Relaxed structures: P-4m2 AlInAs2(100) [zincblende (110)] on F-43m InP(110)

1 cell of AlInAs2(100) on 1 of InP(110), with [010] along [1-10]; the film is strained by +0.5% and −0.2% in the plane and +0.0% along its normal. The learned potential PET-MAD placed the film on the substrate, for up to three pairs of terminations. DFT then relaxed up to 6 Å on each side of the interface, with the rest of the substrate held and the rest of the film rigid, and the same atoms of each slab alone.

The interface (6 Al, 12 As, 17 In and 11 P atoms), relaxed in r2SCAN+rVV10:
46
Lattice="4.162 0 0 0 5.886 0 0 0 60.48" pbc="T T F"
P 2.079 4.235 7.273
In 4.16 5.468 7.934
In 2.084 2.93 9.494
P 0.002 1.466 9.594
P 2.082 4.383 11.628
In 0.002 5.865 11.688
P 0 1.472 13.734
In 2.081 2.943 13.734
In 0 0 15.815
P 2.081 4.415 15.815
P 0 1.472 17.896
In 2.081 2.943 17.896
In 0 0 19.977
P 2.081 4.415 19.977
P 0 1.472 22.058
In 2.081 2.943 22.058
P 2.081 4.407 24.148
In 4.161 5.876 24.12
P 4.158 1.465 26.184
In 2.079 2.937 26.24
P 2.077 4.395 28.347
In 4.158 5.884 28.261
As 4.156 1.692 30.258
Al 2.075 3.033 30.288
In 4.158 0.088 32.337
As 2.077 4.377 32.351
As 4.154 1.691 34.405
Al 2.074 3.025 34.412
In 4.154 0.086 36.472
As 2.074 4.375 36.474
As 4.157 1.693 38.543
Al 2.075 3.03 38.544
In 4.154 0.086 40.612
As 2.074 4.375 40.614
As 4.157 1.693 42.682
Al 2.075 3.03 42.684
In 4.154 0.086 44.752
As 2.074 4.375 44.754
As 4.157 1.693 46.822
Al 2.075 3.03 46.824
In 4.159 0.07 48.864
As 2.079 4.349 48.906
As 0 1.687 50.96
Al 2.082 3.026 51.027
In 4.157 5.534 52.554
As 2.078 4.16 53.207

The strained slab of P-4m2 AlInAs2(100) [zincblende (110)] alone (6 Al, 12 As and 6 In atoms), relaxed in r2SCAN+rVV10:
24
Lattice="4.162 0 0 0 5.886 0 0 0 38.4" pbc="T T F"
As 4.154 1.546 7.565
Al 2.073 2.618 8.329
In 4.155 0.115 9.803
As 2.074 4.404 9.984
As 4.155 1.657 11.969
Al 2.074 3.015 12.036
In 4.154 0.086 14.079
As 2.074 4.375 14.08
As 4.157 1.693 16.149
Al 2.075 3.03 16.15
In 4.154 0.086 18.219
As 2.074 4.375 18.22
As 4.157 1.693 20.289
Al 2.075 3.03 20.29
In 4.154 0.086 22.358
As 2.074 4.375 22.36
As 4.157 1.693 24.428
Al 2.075 3.03 24.43
In 4.159 0.07 26.47
As 2.079 4.349 26.512
As 0 1.687 28.566
Al 2.082 3.026 28.633
In 4.157 5.534 30.16
As 2.078 4.16 30.813

The interface (6 Al, 12 As, 17 In and 11 P atoms), relaxed in r2SCAN+rVV10:
46
Lattice="4.162 0 0 0 5.886 0 0 0 60.48" pbc="T T F"
P 2.079 4.235 7.152
In 4.16 5.468 7.813
In 2.084 2.93 9.372
P 0.002 1.466 9.472
P 2.082 4.383 11.506
In 0.002 5.865 11.566
P 0 1.472 13.612
In 2.081 2.943 13.612
In 0 0 15.693
P 2.081 4.415 15.693
P 0 1.472 17.774
In 2.081 2.943 17.774
In 0 0 19.855
P 2.081 4.415 19.855
P 0 1.472 21.936
In 2.081 2.943 21.936
In 0.003 0.003 24.016
P 2.083 4.418 24.008
P 0.003 1.47 26.1
In 2.084 2.937 26.079
P 2.081 4.415 28.142
In 0.002 5.88 28.182
In 2.084 3.027 30.266
As 0.003 1.456 30.369
As 2.085 4.634 32.336
Al 0.003 0.078 32.391
As 0.009 1.435 34.439
In 2.09 3.029 34.408
Al 0.007 0.075 36.487
As 2.089 4.624 36.486
As 0.006 1.42 38.557
In 2.086 3.018 38.556
Al 0.007 0.075 40.627
As 2.089 4.624 40.626
As 0.006 1.42 42.697
In 2.086 3.018 42.695
Al 0.007 0.075 44.767
As 2.089 4.624 44.766
As 0.006 1.42 46.837
In 2.086 3.018 46.835
Al 0.008 0.056 48.88
As 2.09 4.593 48.936
As 0.013 1.448 50.92
In 2.095 3.046 51.099
Al 0.004 5.563 52.582
As 2.088 4.489 53.328

The strained slab of P-4m2 AlInAs2(100) [zincblende (110)] alone (6 Al, 12 As and 6 In atoms), relaxed in r2SCAN+rVV10:
24
Lattice="4.162 0 0 0 5.886 0 0 0 38.4" pbc="T T F"
As 0.005 1.206 7.588
In 2.086 2.581 8.237
Al 0.008 0.074 9.77
As 2.089 4.62 9.829
As 0.011 1.396 11.892
In 2.092 3.006 11.926
Al 0.007 0.075 13.971
As 2.089 4.624 13.97
As 0.006 1.42 16.041
In 2.086 3.018 16.04
Al 0.007 0.075 18.111
As 2.089 4.624 18.11
As 0.006 1.42 20.181
In 2.086 3.018 20.179
As 2.089 4.624 22.249
Al 0.007 0.075 22.251
As 0.006 1.42 24.321
In 2.086 3.018 24.319
Al 0.008 0.056 26.364
As 2.09 4.593 26.419
As 0.013 1.448 28.404
In 2.095 3.046 28.582
Al 0.004 5.563 30.066
As 2.088 4.489 30.812
